Crystal record: BaPtAlSn2 (Imm2)

BaPtAlSn2 was derived from BaPtInSn2 (Imm2; itself a constructed crystal) by replacing In by Al.

r2SCAN: meta-GGA DFT, gave the structure
PBEsol: plane-wave DFT, relaxed for itself
MACE-MPA-0: machine-learned potential, relaxed for itself

Computing times, on virtual CPUs of a shared AMD EPYC server
Method | k-points | One run
r2SCAN | 9×9×9 | 1.8 min on 1 CPU
PBEsol | 9×9×9 | 71 s on 1 CPU
r2SCAN+SOC | 9×9×9 | 2.6 min on 2 CPUs
HSE06 | 7×7×7 | 72 s on 4 CPUs
MACE-MPA-0 | n/a | under 1 s on 1 CPU
One run is the wall time to compute the 5-atom cell from scratch, at fixed geometry with those k-points, plus any analysis of its bands, orbitals and charges, which differs between methods.

The density of states is a broadened average over interpolated bands, and can be 20% or more from the value at the Fermi level itself.

Formation energy (eV/atom): r2SCAN gives −0.738, PBEsol gives −0.720, MACE-MPA-0 gives −0.664
Volume per atom (Å³): r2SCAN gives 25.37, PBEsol gives 24.71, MACE-MPA-0 gives 25.87
Bulk modulus (GPa): PBEsol gives 72, MACE-MPA-0 gives 55
Density of states at E_F (states/eV per atom): r2SCAN gives 0.30, PBEsol gives 0.32
Shear modulus (GPa): PBEsol gives 29, MACE-MPA-0 gives 25
Debye temperature from elasticity (K): PBEsol gives 218, MACE-MPA-0 gives 203
Highest phonon at Γ (cm⁻¹): r2SCAN gives 275, PBEsol gives 287, MACE-MPA-0 gives 219

It has no band gap in r2SCAN. It has none in HSE06 either.

At 0 K, r2SCAN finds no imaginary vibration at the zone centre.

data_BaPtAlSn2
_symmetry_space_group_name_H-M 'Imm2'
_symmetry_Int_Tables_number 44
_cell_length_a 4.608
_cell_length_b 4.838
_cell_length_c 11.379
_cell_angle_alpha 90
_cell_angle_beta 90
_cell_angle_gamma 90
loop_
_atom_site_label
_atom_site_fract_x
_atom_site_fract_y
_atom_site_fract_z
Al1 0.5 0 0.2585
Sn1 0 0 0.5877
Sn2 0 0.5 0.2534
Ba1 0 0 0.004
Pt1 0 0 0.3502